Relaxed point defects in CdO2Rb2 (I4/mmm)

Each is one defect in a periodic cell, named by the atoms that it adds and removes. Nearby atoms may have rearranged, and its site needn't be the most stable one. Unless it was free, the lattice is the bulk crystal's, which may come from another functional.

Cd in place of one O atom (Cd11O19Rb20, charge +2), loosely relaxed in r2SCAN:
50
Lattice="2.0523 -6.1569 7.2193 2.0523 -6.1569 -7.2193 12.3137 4.1046 0" pbc="T T T"
Cd 2.933 -7.039 -5.806
O 10.23 -1.965 -5.289
O 5.023 -6.738 -5.184
Rb 4.302 -3.983 -4.689
Rb 8.273 -4.016 -4.736
Rb 11.934 -4.044 -4.713
Rb 14.038 -5.93 -2.602
Rb 6.047 -6.246 -2.447
Rb 10.161 -6.142 -2.413
Rb 2.096 -2.062 -2.435
Rb 6.271 -2.038 -2.394
Rb 10.193 -1.943 -2.373
Rb 14.328 -1.999 -2.284
O 8.201 -8.204 -1.989
O 4.07 -4.054 -1.976
O 8.133 -4.142 -1.958
O 12.15 -3.968 -1.976
O 8.273 0.116 -1.964
O 12.283 0.043 -1.933
O 3.93 -8.091 -1.771
O 4.342 -0.146 -1.641
Cd 8.288 -8.197 -0.025
Cd 12.279 -8.101 -0.04
Cd 4.303 -4.153 -0.029
Cd 8.177 -4.16 0.01
Cd 12.179 -4.028 -0.016
Cd 8.188 0.057 -0.006
Cd 12.29 0.505 -0.039
Cd 4.128 -8.415 0.138
Cd 3.799 -0.408 0.217
O 12.424 1.208 1.83
O 8.337 -8.275 1.939
O 4.503 -4.372 1.913
O 12.289 -3.99 1.946
O 8.248 -4.116 1.984
O 8.105 -0.007 1.961
O 4.175 -8.477 2.105
Rb 2.235 -6.325 2.111
Rb 6.234 -2.137 2.44
Rb 10.157 -2.061 2.415
Rb 6.348 -6.318 2.513
Rb 10.273 -6.117 2.451
Rb 14.187 -6.071 2.489
Rb 2.47 -3.078 3.119
O 1.935 -5.608 4.656
Rb 12.264 -3.933 4.717
Rb 8.267 -4.125 4.843
Rb 4.628 -4.347 4.907
O 10.224 -1.961 5.214
Cd 1.906 -5.666 6.644

Cd in place of one O atom (Cd11O19Rb20, charge +1, atomic moments summing to 0.6 μB), relaxed in r2SCAN:
50
Lattice="2.0523 -6.1569 7.2193 2.0523 -6.1569 -7.2193 12.3137 4.1046 0" pbc="T T T"
O 10.202 -1.966 -5.288
O 5.197 -6.706 -5.161
Rb 8.274 -4.021 -4.755
Rb 12.005 -4.009 -4.773
Rb 4.233 -4.009 -4.703
Rb 14.07 -5.944 -2.648
Rb 6.032 -6.234 -2.409
Rb 10.169 -6.157 -2.426
Rb 6.264 -2.055 -2.411
Rb 2.036 -2.008 -2.406
Rb 10.203 -1.957 -2.392
Rb 14.342 -2.001 -2.375
O 8.163 -8.231 -1.982
O 8.143 -4.153 -1.959
O 4.06 -4.031 -1.973
O 12.151 -3.992 -2.014
O 8.274 0.099 -1.968
O 12.279 -0.014 -1.943
O 3.912 -8.045 -1.753
Cd 15.973 -7.592 -0.43
Cd 12.21 -4.04 -0.051
Cd 8.257 -8.207 -0.019
Cd 12.38 -8.059 -0.049
Cd 8.181 -4.156 0.009
Cd 4.265 -4.137 -0.021
Cd 8.189 0.048 -0.01
Cd 12.342 0.456 -0.046
Cd 4.041 -8.465 0.158
Cd 3.885 -0.407 0.191
Cd 1.057 -0.969 1.16
O 12.482 1.132 1.831
O 8.312 -8.28 1.945
O 4.487 -4.373 1.92
O 12.273 -3.973 1.917
O 8.251 -4.103 1.98
O 8.118 0.002 1.959
O 4.15 -8.418 2.136
Rb 2.208 -6.276 2.167
Rb 10.176 -2.051 2.406
Rb 6.315 -6.314 2.538
Rb 10.272 -6.113 2.45
Rb 14.171 -6.041 2.506
Rb 6.207 -2.147 2.468
Rb 2.516 -3.006 3.151
Rb 12.313 -3.917 4.729
O 1.944 -5.713 4.761
Rb 8.267 -4.11 4.845
Rb 4.496 -4.415 5.06
O 10.215 -1.965 5.193
O 6.451 -6.273 5.533

Cd in place of one O atom (Cd11O19Rb20, charge -1, atomic moments summing to 0.5 μB), relaxed in r2SCAN:
50
Lattice="2.0523 -6.1569 7.2193 2.0523 -6.1569 -7.2193 12.3137 4.1046 0" pbc="T T T"
Cd 2.288 -6.233 -5.305
O 10.224 -2.012 -5.249
O 6.218 -6.193 -5.146
Rb 12.05 -4.183 -4.763
Rb 8.253 -4.09 -4.771
Rb 4.408 -3.922 -4.606
Rb 14.303 -6.011 -2.576
Rb 10.267 -2.008 -2.452
Rb 6.142 -6.191 -2.38
Rb 10.225 -6.225 -2.405
Rb 2.001 -1.997 -2.404
Rb 6.21 -2.011 -2.386
O 8.173 -8.246 -1.958
O 12.209 -4.087 -2.034
O 8.174 -0.019 -1.977
O 12.224 0.081 -1.994
O 4.13 -8.238 -1.878
Rb 2.051 -6.106 -1.867
O 4.17 -4.061 -1.889
O 8.207 -4.11 -1.949
Cd 12.172 -4.147 -0.078
Cd 8.211 -8.226 0.005
Cd 12.662 -8.194 -0.027
Cd 8.235 -4.101 0.021
Cd 8.202 -0.018 -0.009
Cd 12.193 0.322 -0.037
Cd 4.219 -8.403 0.079
Cd 4.285 -4.078 0.067
Cd 4.045 -0.046 0.092
O 12.224 -4.077 1.877
O 12.312 0.286 1.928
O 4.207 -8.373 2.048
O 8.311 -8.155 1.972
O 4.314 -4.214 2.027
O 8.259 -4.1 1.989
O 8.158 -0.066 1.962
Rb 14.359 -2.047 2.075
Rb 10.27 -6.19 2.403
Rb 10.302 -1.985 2.415
Rb 6.224 -6.202 2.528
Rb 14.212 -6 2.46
Rb 6.21 -2.082 2.505
Rb 2.399 -2.344 2.623
Rb 12.127 -4.143 4.59
O 14.283 -2.031 4.662
Rb 8.223 -4.087 4.819
Rb 4.104 -4.294 4.903
O 10.202 -2.012 5.198
O 6.228 -6.194 5.331
Cd 13.651 -2.155 6.608

Cd in place of one Rb atom (Cd11O20Rb19, charge +1), loosely relaxed in r2SCAN:
50
Lattice="2.0523 -6.1569 7.2193 2.0523 -6.1569 -7.2193 12.3137 4.1046 0" pbc="T T T"
Cd 14.337 -2.051 -6.895
O 6.081 -6.138 -5.286
O 10.27 -2.07 -5.263
O 14.334 -2.056 -4.899
Rb 4.051 -4.06 -4.76
Rb 8.172 -4.106 -4.807
Rb 12.302 -4.148 -4.738
Rb 6.076 -6.139 -2.482
Rb 2.015 -2.102 -2.452
Rb 10.291 -2.069 -2.463
Rb 6.199 -2.008 -2.452
Rb 10.156 -6.199 -2.445
Rb 14.34 -6.11 -2.446
Cd 14.342 -2.053 -2.447
O 8.093 -8.238 -1.97
O 3.663 -7.791 -2.036
O 3.651 -4.518 -2.009
O 8.184 -4.1 -1.97
O 12.732 -3.694 -1.984
O 12.724 -0.42 -2.019
O 8.268 0.027 -1.965
Cd 3.82 -7.968 -0.062
Cd 8.153 -8.215 0.003
Cd 12.296 -8.191 -0.008
Cd 3.815 -4.354 -0.032
Cd 8.179 -4.102 -0.001
Cd 12.541 -3.852 -0.01
Cd 12.538 -0.253 -0.047
Cd 4.052 -0.016 -0.03
Cd 8.205 0.01 0.007
O 4.014 -8.188 1.885
O 4.019 -4.168 1.919
O 12.325 -4.039 1.94
O 12.323 -0.036 1.896
O 8.206 -8.181 1.97
O 8.169 -4.104 1.964
O 8.147 -0.022 1.974
Rb 6.134 -6.172 2.397
Rb 10.288 -6.11 2.389
Rb 6.059 -2.092 2.381
Rb 10.211 -2.039 2.408
Rb 14.324 -6.16 2.48
Rb 2.026 -2.055 2.458
Rb 14.337 -2.053 2.669
Rb 4.076 -4.149 4.805
Rb 8.177 -4.105 4.767
Rb 12.275 -4.05 4.816
O 6.11 -6.218 5.218
O 10.234 -1.991 5.239
O 14.335 -2.046 5.569

One interstitial O atom (Cd19O39Rb38, charge -2), relaxed in r2SCAN:
96
Lattice="-6.1569 10.2614 7.2193 -6.1569 10.2614 -7.2193 -8.2091 -12.3137 0" pbc="T T T"
O -10.257 2.013 -5.256
O -14.371 2.094 -5.255
O -14.362 -2.034 -5.233
O -10.267 6.138 -5.233
O -6.142 6.148 -5.235
Rb -12.384 -4.102 -4.823
Rb -12.377 -0.053 -4.843
Rb -12.252 4.158 -4.844
Rb -8.192 4.157 -4.815
Rb -8.226 12.263 -4.815
Rb -8.211 8.21 -4.622
Rb -10.279 -6.151 -2.467
Rb -10.276 -2.05 -2.468
Rb -14.373 2.048 -2.481
Rb -10.255 2.058 -2.481
Rb -14.353 6.156 -2.468
Rb -10.248 6.161 -2.461
Rb -6.167 6.164 -2.464
Rb -14.35 10.258 -2.467
Rb -10.252 10.257 -2.462
Rb -6.173 10.258 -2.461
Rb -6.09 -2.053 -2.397
Rb -6.097 2.007 -2.398
Rb -10.324 14.415 -2.399
O -12.307 -4.094 -1.966
O -8.243 -4.097 -1.965
O -12.314 0.011 -1.968
O -8.239 -0.009 -1.965
O -4.12 0.009 -1.986
O -16.39 4.116 -1.965
O -12.316 4.094 -1.968
O -8.205 4.088 -1.965
O -4.1 4.141 -1.967
O -16.386 8.204 -1.965
O -12.321 8.201 -1.965
O -12.319 12.28 -1.968
O -8.215 12.335 -1.965
O -8.21 8.209 -1.942
Cd -8.229 -8.178 0
Cd -12.32 -4.096 0
Cd -8.233 -4.091 0
Cd -3.747 -3.758 0
O -2.052 -2.051 -0.001
Cd -3.754 -0.354 0
Cd -0.363 -0.349 0
Cd -12.314 0.009 0
Cd -8.224 -0.016 0
Cd -16.408 4.124 0
Cd -12.317 4.097 0
Cd -8.199 4.103 0
Cd -4.096 4.133 0
Cd -16.399 8.2 0
Cd -12.309 8.203 0
Cd -8.209 8.208 -0.001
Cd -16.401 12.286 0
Cd -12.32 12.288 0
Cd -8.218 12.319 0
Cd -12.669 16.775 -0.001
O -8.21 8.209 1.94
O -12.307 -4.094 1.965
O -8.243 -4.098 1.965
O -12.313 0.011 1.968
O -8.239 -0.009 1.964
O -4.12 0.008 1.986
O -16.389 4.115 1.964
O -12.316 4.094 1.968
O -8.205 4.088 1.964
O -4.1 4.141 1.967
O -16.386 8.204 1.965
O -12.321 8.201 1.965
O -12.319 12.28 1.967
O -8.214 12.335 1.964
Rb -6.09 -2.053 2.397
Rb -6.096 2.007 2.397
Rb -10.323 14.415 2.398
Rb -10.279 -6.151 2.467
Rb -10.276 -2.05 2.468
Rb -14.372 2.048 2.481
Rb -10.255 2.058 2.481
Rb -14.352 6.157 2.468
Rb -10.247 6.161 2.461
Rb -6.167 6.164 2.462
Rb -14.349 10.258 2.467
Rb -10.252 10.257 2.461
Rb -6.173 10.258 2.461
Rb -8.211 8.211 4.621
Rb -12.384 -4.101 4.823
Rb -12.378 -0.053 4.843
Rb -12.252 4.158 4.843
Rb -8.193 4.157 4.814
Rb -8.227 12.264 4.815
O -14.362 -2.033 5.233
O -10.268 6.138 5.234
O -6.143 6.149 5.232
O -10.258 2.013 5.256
O -14.372 2.094 5.256
